Relaxed point defects in ErTa3O9 (P21/m)

Each is one defect in a periodic cell, named by the atoms that it adds and removes. Nearby atoms may have rearranged, and its site needn't be the most stable one. Unless it was free, the lattice is the bulk crystal's, which may come from another functional.

One Er vacancy (Er7O72Ta24, charge -3), loosely relaxed in r2SCAN:
103
Lattice="5.856 -7.5674 6.1608 5.856 7.5674 6.1608 -6.8982 -7.5674 6.3007" pbc="T T T"
Ta 0.005 -0.016 0.019
O 0.077 0.196 1.982
O -1.762 -1.86 2.672
Ta 1.391 -3.772 3.553
Ta 1.447 0.009 3.616
O 3.327 -4.247 4.107
O 3.339 0.35 4.104
O 3.34 3.431 4.103
O -3.067 -4.222 4.193
O -0.613 -3.607 4.249
O 1.635 -1.932 4.218
O 1.358 0.147 5.742
O 1.367 -4.098 5.783
Er -3.34 -5.678 5.922
Er 3.052 -5.679 5.86
O 5.353 -5.679 5.918
O -1.047 -5.679 5.986
Ta 5.764 0.006 6.132
O 5.569 1.889 6.07
Ta 5.765 3.771 6.132
Ta -0.534 -7.57 6.235
Ta -0.533 -3.791 6.235
Ta 5.861 -3.775 6.178
Ta -0.477 0.016 6.216
O -0.07 -1.914 6.487
Er 2.26 -1.885 6.496
O 3.954 -7.879 6.604
O 3.954 -3.478 6.605
O -2.436 -7.864 6.664
O -2.435 -3.492 6.664
O 3.998 -0.454 6.669
O 3.999 4.231 6.669
O 3.645 -5.679 8.12
O 5.933 -3.983 8.142
O 5.965 0.075 8.147
O 5.966 3.703 8.148
O -0.452 -7.353 8.215
O -2.752 -5.679 8.208
O -0.451 -4.003 8.215
O -0.434 0.202 8.21
O -4.393 -8.06 8.318
O 1.992 -8.028 8.271
O 1.992 -3.328 8.271
O 2.011 -0.455 8.263
O 3.932 1.89 8.373
O -2.254 -9.465 8.806
Ta 3.933 -7.555 8.817
Ta 3.934 -3.801 8.817
O -2.254 -1.891 8.806
O 4.093 -1.929 8.835
Ta 3.937 0.012 8.803
Ta 3.937 3.767 8.803
Ta -2.486 -7.562 8.878
Ta -2.485 -3.794 8.876
Ta 7.245 -0.015 9.713
Ta 0.881 -11.346 9.795
Ta 0.871 -7.577 9.815
O 7.108 -5.677 9.751
Ta 0.873 -3.779 9.815
Ta 7.304 -3.795 9.776
Ta 0.88 -0.01 9.795
O 7.07 1.89 9.791
O 0.694 -5.678 9.885
O 2.797 -7.092 10.347
O 2.798 -4.264 10.347
O 9.182 0.457 10.268
O 1.127 -9.473 10.441
O 5.242 -7.691 10.398
O 5.243 -3.665 10.398
O 1.128 -1.882 10.441
O 7.49 -1.858 10.379
O 5.243 -0.182 10.411
O 2.788 0.434 10.353
O -1.125 -11.175 10.467
O -1.126 -7.759 10.466
O -1.125 -3.598 10.466
O 7.213 -3.935 11.902
O 7.222 0.309 11.943
O 0.849 -11.666 12
O 0.864 -7.331 11.977
O 0.864 -4.025 11.977
O 0.848 0.31 12
Er 2.495 -5.678 12.11
O 4.829 -5.679 12.174
Ta 5.379 -3.81 12.376
O 5.786 -1.877 12.646
O -0.523 -9.477 12.671
Er 1.756 -9.43 12.722
O -0.524 -1.88 12.671
Er 1.755 -1.927 12.725
Er 8.117 -1.904 12.658
O 3.441 -7.872 12.84
O 3.441 -3.485 12.841
O 3.156 -5.679 14.376
O 5.423 -3.99 14.37
O 7.868 -3.334 14.423
O 1.463 -10.863 14.478
O 1.504 -8.015 14.486
O 1.504 -3.342 14.486
Ta 3.419 -7.563 15.033
Ta 3.42 -3.792 15.032
O 6.567 -5.678 16.036
O 4.731 -7.749 16.627

One Ta vacancy (Er8O72Ta23, charge -5), loosely relaxed in r2SCAN:
103
Lattice="5.856 -7.5674 6.1608 5.856 7.5674 6.1608 -6.8982 -7.5674 6.3007" pbc="T T T"
O -1.749 -1.894 2.557
Ta 1.451 -3.713 3.586
O 1.403 1.952 3.842
O 3.38 -4.277 4.114
O 3.376 3.477 4.141
O -3.031 -4.249 4.18
O -0.59 -3.609 4.236
O 3.644 0.57 4.231
O 1.795 -2.095 4.381
Er 2.923 1.862 5.718
Er 3.03 -5.724 5.82
Er -3.332 -5.687 5.932
O 5.33 -5.655 5.85
O 1.351 -4.202 5.884
O 5.385 1.892 5.931
O -1.046 -5.674 5.983
Ta -0.447 -0.001 6.094
O 1.371 0.373 6.089
Ta -0.505 -3.789 6.22
Ta 5.85 -3.786 6.159
Ta 5.843 3.79 6.158
Ta -0.541 -7.56 6.273
Ta 5.867 -7.534 6.282
O -0.029 -1.908 6.451
Er 2.274 -1.852 6.489
O 3.938 -7.905 6.55
O -2.423 -3.484 6.648
O 3.959 -3.451 6.6
O 3.962 4.089 6.617
O 3.964 -0.334 6.66
O 5.787 -7.145 8.096
O 3.559 -5.661 8.105
O 5.896 -4.069 8.131
O 5.944 0.173 8.126
O 5.949 3.606 8.136
O -4.287 -8.029 8.229
O -0.477 -7.363 8.214
O -2.719 -5.651 8.17
O -0.455 -3.954 8.217
O -0.439 0.152 8.22
O 3.699 1.892 8.152
O 1.989 -8.055 8.267
O 1.991 -3.303 8.283
O 2.027 -0.532 8.341
O -2.236 -9.47 8.801
Ta 3.964 -7.549 8.817
Ta 3.903 -3.809 8.801
O -2.292 -1.899 8.772
O 4.13 -1.917 8.78
Ta 3.938 0.009 8.824
Ta 3.952 3.768 8.799
Ta -2.668 -7.538 8.909
Ta -2.473 -3.788 8.871
Ta 7.223 -3.869 9.722
Ta 7.249 -0.013 9.718
Ta 0.9 -11.327 9.808
Ta 0.871 -7.581 9.792
Ta 0.865 -3.777 9.812
Ta 0.837 -0.008 9.799
O 0.626 -5.67 9.862
O 7.119 1.887 9.86
O 2.74 -7.03 10.318
O 2.785 -4.263 10.348
O 9.193 0.442 10.256
O 2.792 0.516 10.321
O 5.051 -7.783 10.441
O 5.223 -3.624 10.398
O 7.511 -1.865 10.397
O 5.249 -0.161 10.393
O -1.087 -11.116 10.478
O 1.239 -9.47 10.5
O -0.993 -7.972 10.494
O -1.11 -3.559 10.477
O 1.127 -1.895 10.484
O 7.229 0.27 11.935
O 0.85 -11.676 11.995
O 0.847 -7.245 12.039
O 0.848 -4.093 12.01
O 7.225 -3.998 11.984
O 0.835 0.322 11.963
Er 2.538 -5.707 12.142
O 4.833 -5.656 12.164
Ta -1.083 -7.577 12.382
Ta 5.331 -3.785 12.383
O 5.817 -1.887 12.631
Er 8.126 -1.882 12.628
O 3.457 -0.36 12.639
O -0.522 -9.477 12.742
O -0.548 -1.88 12.725
Er 1.79 -9.431 12.777
O 3.436 -3.482 12.824
Er 1.774 -1.873 12.759
O 3.436 -7.821 12.871
O 3.181 -5.666 14.386
O 5.429 -3.956 14.374
O 7.872 -3.324 14.432
O 1.47 -10.94 14.458
O 1.491 -8.017 14.488
O 1.514 -3.356 14.477
Ta 3.45 -7.55 15.027
Ta 3.431 -3.758 15.051
O 6.564 -5.655 15.998
O 4.722 -7.756 16.634

One Ta vacancy (Er8O72Ta23, charge -4, atomic moments summing to 0.9 μB), loosely relaxed in r2SCAN:
103
Lattice="5.856 -7.5674 6.1608 5.856 7.5674 6.1608 -6.8982 -7.5674 6.3007" pbc="T T T"
O -1.758 -1.89 2.564
Ta 1.454 -3.709 3.587
O 1.53 1.888 3.792
O 3.376 -4.282 4.113
O 3.385 3.466 4.144
O -3.035 -4.228 4.187
O -0.586 -3.608 4.238
O 3.512 0.658 4.158
O 1.797 -2.089 4.377
Er 3.034 -5.727 5.824
Er 2.953 1.901 5.817
Er -3.334 -5.677 5.93
O 5.331 -5.66 5.854
O 1.357 -4.201 5.881
O 5.365 1.894 5.938
O -1.038 -5.678 5.986
Ta -0.443 -0.003 6.099
O 1.368 0.401 6.096
Ta -0.497 -3.79 6.217
Ta 5.85 -3.796 6.155
Ta 5.851 3.788 6.161
Ta -0.533 -7.565 6.253
Ta 5.866 -7.539 6.288
O -0.021 -1.907 6.446
Er 2.279 -1.854 6.484
O 3.935 -7.906 6.558
O 3.968 -3.454 6.606
O 3.953 -0.314 6.622
O 3.961 4.082 6.625
O -2.415 -3.484 6.662
O 5.789 -7.151 8.1
O 3.565 -5.661 8.106
O 5.927 -4.084 8.132
O 5.929 0.188 8.142
O 5.951 3.605 8.139
O -4.279 -8.036 8.242
O -0.482 -7.381 8.21
O -2.707 -5.648 8.168
O -0.443 -3.947 8.217
O -0.44 0.148 8.223
O 3.69 1.891 8.168
O 1.975 -8.047 8.266
O 2.005 -3.299 8.285
O 2.029 -0.534 8.344
O -2.218 -9.472 8.799
Ta -2.631 -7.552 8.843
Ta 3.955 -7.544 8.819
Ta 3.918 -3.815 8.797
O -2.302 -1.899 8.779
O 4.151 -1.919 8.777
Ta 3.92 0.005 8.834
Ta 3.957 3.778 8.807
Ta -2.444 -3.787 8.872
Ta 7.259 -3.853 9.714
Ta 7.254 -0.008 9.722
Ta 0.895 -11.33 9.805
Ta 0.845 -7.574 9.785
Ta 0.878 -3.774 9.809
Ta 0.827 -0.011 9.807
O 0.622 -5.665 9.86
O 7.115 1.882 9.857
O 2.716 -7.04 10.311
O 2.795 -4.262 10.346
O 9.189 0.431 10.257
O 2.794 0.503 10.336
O 5.043 -7.761 10.443
O 5.26 -3.683 10.382
O 7.508 -1.899 10.381
O 5.245 -0.174 10.4
O -1.094 -11.134 10.475
O 1.161 -9.454 10.483
O -1.132 -7.85 10.506
O -1.105 -3.562 10.477
O 1.129 -1.898 10.488
O 7.235 0.256 11.928
O 0.856 -11.662 11.995
O 0.839 -7.258 12.017
O 0.85 -4.098 12.014
O 7.23 -4.023 11.97
O 0.834 0.317 11.97
Er 2.541 -5.712 12.132
O 4.827 -5.661 12.17
Ta -1.061 -7.575 12.438
Ta 5.331 -3.798 12.388
O 5.814 -1.896 12.613
Er 8.13 -1.886 12.64
O -0.529 -9.475 12.735
O -0.548 -1.884 12.727
O 3.453 -0.341 12.684
Er 1.793 -9.433 12.769
O 3.441 -3.48 12.817
Er 1.77 -1.881 12.752
O 3.432 -7.823 12.874
O 3.177 -5.666 14.386
O 5.43 -3.968 14.37
O 7.869 -3.326 14.431
O 1.475 -10.934 14.466
O 1.478 -8.019 14.484
O 1.52 -3.349 14.478
Ta 3.449 -7.551 15.025
Ta 3.429 -3.769 15.05
O 6.573 -5.659 16.005
O 4.72 -7.756 16.635

One interstitial O atom (Er8O73Ta24, charge -1, atomic moments summing to 0.9 μB), loosely relaxed in r2SCAN:
105
Lattice="5.856 -7.5674 6.1608 5.856 7.5674 6.1608 -6.8982 -7.5674 6.3007" pbc="T T T"
O 0.062 0.069 2.055
O -1.798 -1.903 2.595
Ta 1.393 -3.772 3.569
Ta 1.405 -0.018 3.606
O 3.299 -4.217 4.14
O 3.326 0.47 4.114
O 3.326 3.302 4.113
O -3.03 -4.258 4.174
O -0.605 -3.577 4.242
O 1.663 -1.898 4.252
O 5.115 -5.682 5.619
O 1.356 -4.079 5.78
O 1.381 0.302 5.773
Er -3.373 -5.681 5.948
Er 2.98 -5.682 5.88
Er 3.088 1.886 5.884
O 5.386 1.887 5.95
O -1.04 -5.682 5.982
Ta -0.543 -3.782 6.219
Ta -0.518 -0.008 6.246
O -0.013 -1.897 6.492
Er 2.318 -1.93 6.518
O 4.013 -7.83 6.65
O 4.012 -3.532 6.649
O 3.951 -0.306 6.598
O 3.951 4.078 6.598
O -2.428 -7.887 6.684
O -2.428 -3.476 6.684
O 5.928 0.161 8.146
O 3.673 1.886 8.138
O 5.928 3.611 8.146
O 2.005 -7.982 8.243
O -0.449 -7.372 8.204
O -2.692 -5.682 8.216
O 3.76 -5.681 8.182
O -0.448 -3.991 8.204
O 5.917 -3.861 8.217
O 2.006 -3.379 8.243
O 2.004 -0.458 8.247
O -0.444 0.209 8.233
O -4.38 -8.032 8.342
O -2.27 -9.469 8.834
Ta 3.927 -7.571 8.828
Ta 3.927 -3.792 8.828
O -2.27 -1.894 8.834
O 4.056 -1.891 8.756
Ta 3.925 0.011 8.807
Ta 3.926 3.761 8.807
Ta -2.454 -7.563 8.878
Ta -2.453 -3.8 8.877
Ta 7.249 -0.023 9.73
Ta 0.875 -11.335 9.796
Ta 0.871 -7.574 9.79
O 7.037 -5.681 9.793
Ta 0.872 -3.788 9.79
Ta 7.261 -3.777 9.767
Ta 0.875 -0.027 9.795
O 7.08 1.886 9.809
O 0.687 -5.681 9.901
O 9.155 0.421 10.301
O 2.826 0.461 10.335
O 1.135 -9.438 10.405
O 5.235 -7.784 10.442
O 2.79 -7.11 10.357
O 2.79 -4.253 10.357
O 5.235 -3.578 10.443
O 1.137 -1.925 10.404
O 7.52 -1.898 10.413
O 5.251 -0.219 10.403
O -1.108 -11.193 10.501
O -1.132 -7.747 10.463
O -1.132 -3.615 10.463
O 0.934 -11.504 11.898
O 7.237 -4.097 11.935
O 0.935 0.14 11.896
O 7.213 0.282 11.939
O 0.857 -7.3 12.014
O 0.857 -4.062 12.014
Er 2.519 -5.682 12.121
O 4.833 -5.682 12.166
Ta 5.339 -3.789 12.407
Ta 5.313 -0.014 12.38
Ta -0.958 -14.944 12.528
Ta -0.96 -11.551 12.528
Ta -1.043 -7.627 12.453
Ta -1.042 -3.734 12.452
O -0.568 -9.509 12.667
Er 1.744 -9.439 12.737
O -0.568 -1.852 12.667
Er 1.745 -1.924 12.736
O 5.844 -1.898 12.653
Er 8.175 -1.865 12.68
O 3.443 -7.865 12.857
O 3.444 -3.498 12.858
O 0.123 -13.247 13.261
O 3.146 -5.682 14.42
O 5.413 -4.004 14.395
O 7.86 -3.336 14.408
O 1.477 -10.898 14.503
O 1.482 -8.032 14.506
O 1.482 -3.33 14.505
Ta 3.42 -7.562 15.092
Ta 3.419 -3.802 15.092
O 6.583 -5.681 16.108
O 4.748 -7.738 16.661

One interstitial Er atom (Er9O72Ta24, charge +3), loosely relaxed in r2SCAN:
105
Lattice="5.856 -7.5674 6.1608 5.856 7.5674 6.1608 -6.8982 -7.5674 6.3007" pbc="T T T"
O 0.093 0.252 1.966
O -1.743 -1.872 2.534
Ta 1.4 -3.793 3.569
O 1.304 1.891 3.575
Ta 1.396 -0.097 3.698
O 3.356 -4.255 4.11
O 3.353 0.439 4.148
O 3.353 3.344 4.148
O -3.031 -4.156 4.163
O -0.58 -3.572 4.237
O 1.713 -1.92 4.256
Er -3.125 -5.677 5.699
O 1.395 -4.07 5.774
O 1.372 0.302 5.76
Er 3.018 -5.677 5.884
Er 3.064 1.89 5.903
O 5.378 1.891 5.911
O -0.941 -5.676 5.96
O 5.458 -5.676 6.01
Ta -0.492 -3.765 6.242
O -0.007 -1.881 6.49
Er 2.293 -1.89 6.543
O 3.931 -7.845 6.606
O 3.929 -3.506 6.606
O 3.977 -0.291 6.617
O 3.977 4.073 6.616
O -2.399 -7.853 6.661
O -2.399 -3.499 6.663
Er -5.293 -5.675 7.711
O -2.95 -5.677 8.113
O 5.949 -4.036 8.127
O 5.956 0.207 8.138
O 5.956 3.576 8.138
O -0.463 -7.313 8.228
O 3.658 -5.676 8.151
O -0.461 -4.039 8.228
O 2.005 -0.441 8.231
O -0.451 0.214 8.206
O 3.697 1.891 8.182
O 1.997 -8.021 8.281
O 1.998 -3.33 8.281
O -4.423 -7.895 8.355
O 4.113 -1.913 8.696
O -2.352 -9.43 8.792
Ta 3.929 -7.541 8.828
Ta 3.928 -3.811 8.829
O -2.351 -1.923 8.795
Ta 3.974 -0.013 8.784
Ta 3.975 3.796 8.785
Ta -2.43 -7.559 8.894
Ta -2.429 -3.794 8.893
Ta 7.255 0.008 9.73
Ta 0.907 -11.335 9.752
Ta 0.886 -7.58 9.814
Ta 0.887 -3.772 9.815
Ta 0.907 -0.018 9.751
O 7.108 1.891 9.823
O 0.737 -5.676 9.919
Ta 7.252 -3.689 9.858
O 0.778 1.891 9.89
O 2.825 0.371 10.323
O 9.211 0.469 10.271
O -1.115 -11.113 10.42
O 5.264 -7.778 10.405
O 2.821 -7.123 10.362
O 2.821 -4.229 10.363
O 5.264 -3.576 10.406
O 7.568 -1.865 10.417
O 5.276 -0.213 10.397
O 1.134 -9.49 10.476
O -1.112 -7.78 10.474
O -1.112 -3.573 10.474
O 1.133 -1.862 10.476
O 7.228 -4.088 11.922
O 7.25 0.285 11.934
O 0.866 -7.3 12.007
O 0.867 -4.051 12.008
O 0.817 -11.741 12.101
Er 2.499 -5.676 12.084
O 4.828 -5.677 12.137
O 0.817 0.39 12.102
Ta -1.155 -11.242 12.333
Ta 5.302 -7.565 12.406
Ta 5.303 -3.788 12.406
Ta 5.363 -0.021 12.402
Ta -1.026 -7.551 12.451
Ta -1.026 -3.804 12.452
O -0.539 -9.465 12.723
O -0.54 -1.888 12.723
O 5.849 -1.904 12.651
Er 8.15 -1.895 12.705
Er 1.772 -9.5 12.753
O 3.428 -7.88 12.84
O 3.428 -3.473 12.84
Er 1.772 -1.855 12.753
O 3.131 -5.676 14.363
O 5.405 -3.999 14.367
O 7.861 -3.344 14.392
O 1.433 -11.025 14.516
O 1.475 -8.038 14.496
O 1.474 -3.315 14.496
Ta 3.38 -7.55 15.016
Ta 3.38 -3.803 15.016
O 4.741 -7.806 16.581
Ta 4.704 -7.679 18.494

One interstitial Ta atom (Er8O72Ta25, charge +5), loosely relaxed in r2SCAN:
105
Lattice="5.856 -7.5674 6.1608 5.856 7.5674 6.1608 -6.8982 -7.5674 6.3007" pbc="T T T"
O -1.728 -1.86 2.532
O 1.405 1.892 3.433
Ta 1.408 -3.798 3.571
Ta 1.43 -0.129 3.726
O 3.379 -4.237 4.132
O 3.369 0.445 4.141
O 3.369 3.336 4.144
O -3.046 -4.099 4.161
O -0.573 -3.578 4.237
O 1.728 -1.934 4.272
Er -3.173 -5.678 5.651
O 1.374 0.334 5.724
O 1.383 -4.063 5.787
Er 2.991 -5.677 5.892
O 5.334 -5.674 5.918
Er 3.099 1.89 5.932
O 5.419 1.891 5.93
O -0.976 -5.677 5.965
Ta 5.715 -3.709 6.015
O -5.098 -6.982 6.214
Ta -0.508 -3.771 6.237
O -0.023 -1.875 6.48
Er 2.295 -1.914 6.534
O 3.938 -7.843 6.647
O 3.936 -3.507 6.647
O 3.99 -0.294 6.614
O 3.99 4.076 6.614
O -2.422 -7.852 6.688
O -2.422 -3.502 6.69
Ta -5.325 -5.672 7.767
O -3.28 -5.676 8.044
O 5.992 -7.14 8.078
O 5.991 -4.21 8.075
O 5.973 0.19 8.141
O 5.973 3.593 8.141
O -0.493 -7.277 8.232
O 3.618 -5.675 8.16
O -0.493 -4.076 8.233
O 2.024 -0.427 8.16
O -0.437 0.272 8.163
O 3.717 1.892 8.209
O 1.982 -8.032 8.295
O 1.982 -3.318 8.295
O -4.436 -7.961 8.388
O 4.13 -1.925 8.694
O -2.326 -9.445 8.826
Ta 3.909 -7.528 8.835
Ta 3.906 -3.824 8.837
O -2.329 -1.909 8.832
Ta 4 -0.025 8.784
Ta 3.999 3.807 8.785
Ta -2.433 -7.605 8.885
Ta -2.433 -3.749 8.886
Ta 0.935 -0.019 9.649
Ta 0.936 -11.334 9.653
Ta 7.264 0.014 9.732
Ta 0.872 -7.582 9.822
Ta 0.871 -3.77 9.822
O 7.141 1.891 9.839
O 0.753 -5.676 9.932
Ta 7.287 -3.655 9.891
O 0.838 1.891 9.983
O 2.81 0.312 10.321
O 9.234 0.453 10.291
O -1.048 -11.157 10.406
O 5.295 -7.76 10.358
O 2.819 -7.144 10.373
O 2.819 -4.207 10.374
O 5.296 -3.595 10.359
O 7.585 -1.851 10.433
O 5.283 -0.206 10.397
O 1.12 -9.542 10.465
O -1.11 -7.793 10.476
O -1.11 -3.562 10.477
O 1.12 -1.81 10.465
O 7.23 -4.12 11.888
O 7.24 0.278 11.947
O 0.877 -7.34 11.996
O 0.877 -4.012 11.997
Er 2.478 -5.676 12.079
O 4.796 -5.677 12.09
Ta 11.575 -0.074 12.177
O 0.759 -11.931 12.37
Ta -1.025 -7.568 12.45
Ta 5.284 -7.561 12.374
Ta 5.285 -3.794 12.376
Ta 5.349 -0.015 12.398
Ta -1.025 -3.783 12.451
O 5.834 -1.911 12.641
O -0.537 -9.505 12.715
Er 8.154 -1.87 12.697
O -0.536 -1.847 12.715
Er 1.774 -9.467 12.752
O 3.432 -7.885 12.849
O 3.432 -3.469 12.85
Er 1.774 -1.889 12.753
O 5.42 -4.058 14.325
O 7.879 -3.357 14.324
O 3.122 -5.677 14.362
O 1.417 -10.966 14.548
O 1.496 -8.031 14.506
O 1.497 -3.323 14.507
Ta 3.395 -7.523 15.029
Ta 3.395 -3.832 15.029
O 4.807 -7.76 16.568

O in place of one Er atom (Er7O73Ta24, charge +1), loosely relaxed in r2SCAN:
104
Lattice="5.856 -7.5674 6.1608 5.856 7.5674 6.1608 -6.8982 -7.5674 6.3007" pbc="T T T"
O 0.077 0.197 2.003
O -1.721 -1.87 2.634
Ta 1.414 -3.792 3.526
Ta 1.317 -0.011 3.644
O 1.321 1.883 3.602
O 3.329 -4.234 4.131
O 3.326 0.183 4.054
O -3.058 -4.184 4.22
O -0.593 -3.641 4.2
O 1.594 -1.948 4.193
O 3.511 3.016 4.327
O 3.714 1.978 5.167
O 5.048 1.947 5.608
O 1.332 0.164 5.707
O 1.374 -4.099 5.8
Er -3.347 -5.665 5.95
Er 3.029 -5.679 5.885
O 5.346 -5.659 5.91
O -1.054 -5.676 5.992
Ta 5.855 -7.512 6.18
Ta -0.495 -3.786 6.151
Ta 5.845 -3.803 6.18
Ta 5.811 -0.12 6.172
Ta 5.834 3.959 6.181
Ta -0.5 0.024 6.269
O -0.083 -1.911 6.461
Er 2.265 -1.863 6.478
O 3.973 -7.855 6.617
O 3.967 -3.461 6.614
O 3.982 -0.394 6.629
O 4.003 4.269 6.608
O -2.417 -7.844 6.711
O -2.414 -3.525 6.754
O 3.674 -5.659 8.146
O 5.96 0.233 8.091
O 5.96 3.56 8.08
O -0.396 -7.382 8.184
O -0.393 -3.983 8.174
O 5.943 -3.939 8.167
O -0.436 0.212 8.243
O 2.014 -8.032 8.285
O -2.65 -5.688 8.33
O 2.009 -3.276 8.272
O 2.002 -0.438 8.269
O 3.846 1.912 8.301
O -4.362 -8.01 8.401
O -2.257 -9.493 8.762
Ta -2.348 -7.593 8.817
Ta 3.911 -7.554 8.831
Ta -2.29 -3.794 8.835
Ta 3.906 -3.768 8.818
O -2.251 -1.888 8.805
O 4.136 -1.885 8.781
Ta 3.915 0.045 8.788
Ta 3.904 3.771 8.788
Ta 7.269 -0.02 9.708
Ta 0.896 -11.316 9.833
Ta 0.89 -7.55 9.814
O 0.67 -5.656 9.837
Ta 0.9 -3.763 9.802
Ta 7.144 -3.807 9.835
Ta 0.902 -0.003 9.819
O 7.108 1.879 9.816
O 9.187 0.441 10.286
O 5.199 -7.705 10.422
O 2.774 -7.078 10.368
O 2.774 -4.236 10.358
O 5.2 -3.632 10.418
O -1.103 -3.514 10.449
O 7.529 -1.876 10.395
O 5.275 -0.172 10.372
O 2.804 0.451 10.369
O -1.111 -11.135 10.505
O 1.139 -9.442 10.51
O -1.12 -7.756 10.455
O 1.157 -1.87 10.501
O 7.199 -3.966 11.857
O 0.776 -7.181 12.02
O 0.796 -4.111 12.001
O 7.232 0.302 11.956
O 0.863 -11.617 12.099
Er 2.503 -5.667 12.13
O 0.868 0.314 12.093
O 4.839 -5.675 12.179
Ta 5.351 0.007 12.336
Ta 5.363 -3.807 12.446
O 5.78 -1.881 12.625
O -0.508 -9.459 12.719
Er 8.119 -1.873 12.666
O -0.482 -1.848 12.734
Er 1.812 -9.482 12.799
O 3.439 -3.513 12.839
Er 1.826 -1.907 12.753
O 3.427 -7.867 12.857
O 3.158 -5.685 14.406
O 5.423 -4.001 14.408
O 7.851 -3.321 14.43
O 1.495 -8.049 14.494
O 1.507 -3.359 14.475
O 1.596 -11.005 14.759
Ta 3.424 -7.558 15.059
Ta 3.421 -3.82 15.063
O 6.57 -5.659 16.132
O 4.752 -7.763 16.668

O in place of one Er atom (Er7O73Ta24, charge -1), loosely relaxed in r2SCAN:
104
Lattice="5.856 -7.5674 6.1608 5.856 7.5674 6.1608 -6.8982 -7.5674 6.3007" pbc="T T T"
O 0.054 0.148 1.997
Ta 1.399 -3.761 3.565
Ta 1.293 0.012 3.626
O 3.328 -4.258 4.107
O 3.272 0.691 4.065
O 3.272 3.093 4.065
O -3.065 -4.197 4.212
O 1.677 -1.903 4.242
O -0.618 -3.566 4.262
O 3.525 1.892 4.861
O 1.322 0.173 5.696
O 1.375 -4.103 5.779
Er -3.348 -5.673 5.926
Er 3.071 -5.674 5.875
O -1.038 -5.674 5.989
O 5.38 -5.674 5.956
Ta -0.501 -3.781 6.204
Ta 5.852 -3.764 6.159
Ta -0.506 0.019 6.247
Ta 5.813 0.009 6.186
Ta 5.813 3.78 6.185
Ta 5.852 7.552 6.16
O 5.798 1.895 6.267
O -0.054 -1.906 6.508
Er 2.279 -1.86 6.515
O 3.947 -7.861 6.594
O 3.947 -3.487 6.592
O 3.999 -0.382 6.611
O 3.999 4.173 6.61
O -2.416 -7.858 6.724
O -2.416 -3.492 6.724
O 3.662 -5.673 8.134
O -0.425 -7.356 8.212
O -2.68 -5.674 8.205
O -0.424 -3.993 8.213
O 5.91 -3.927 8.158
O 2.002 -0.403 8.247
O 5.958 0.014 8.186
O -0.444 0.23 8.22
O 5.956 3.773 8.186
O 1.985 -8.019 8.269
O 1.985 -3.328 8.269
O 3.956 1.894 8.391
O -4.34 -8.004 8.464
O 4.055 -9.439 8.765
Ta -2.377 -7.552 8.825
Ta 3.901 -7.56 8.809
Ta -2.377 -3.798 8.825
Ta 3.9 -3.788 8.808
O 4.055 -1.909 8.761
Ta 3.928 0.017 8.806
Ta 3.928 3.771 8.807
O -2.243 -9.449 8.862
O -2.242 -1.9 8.861
Ta 7.255 -0.019 9.726
Ta 0.886 -11.345 9.798
Ta 0.878 -7.572 9.828
O 6.933 -5.674 9.782
Ta 0.88 -3.775 9.828
Ta 7.15 -3.793 9.787
Ta 0.885 -0.002 9.798
O 7.058 1.893 9.761
O 0.684 -5.673 9.911
O 2.785 -7.084 10.344
O 2.786 -4.263 10.344
O 9.184 0.475 10.268
O 1.087 -9.476 10.424
O 5.181 -7.775 10.413
O 5.181 -3.572 10.412
O 1.086 -1.871 10.424
O 7.533 -1.878 10.402
O 5.237 -0.216 10.422
O 2.791 0.416 10.373
O -1.125 -11.185 10.476
O -1.189 -7.641 10.482
O -1.19 -3.705 10.483
O 7.178 -3.953 11.856
O 7.231 0.32 11.939
O 0.892 -7.379 11.962
O 0.892 -3.967 11.961
O 0.861 -11.639 12.053
Er 2.474 -5.674 12.107
O 4.806 -5.674 12.146
O 0.86 0.292 12.053
Ta 5.35 -3.798 12.408
Ta 5.353 0.002 12.364
O -0.518 -9.471 12.685
Er 1.749 -9.459 12.748
O -0.517 -1.875 12.687
Er 1.748 -1.889 12.75
O 5.801 -1.875 12.668
Er 8.134 -1.919 12.676
O 3.435 -7.891 12.859
O 3.434 -3.458 12.86
O 3.142 -5.674 14.372
O 5.413 -4.011 14.38
O 7.858 -3.377 14.407
O 1.506 -8.035 14.5
O 1.505 -3.314 14.5
O 1.517 -10.911 14.626
Ta 3.41 -7.55 15.04
Ta 3.409 -3.799 15.04
O 6.57 -5.674 16.103
O 4.73 -7.733 16.638
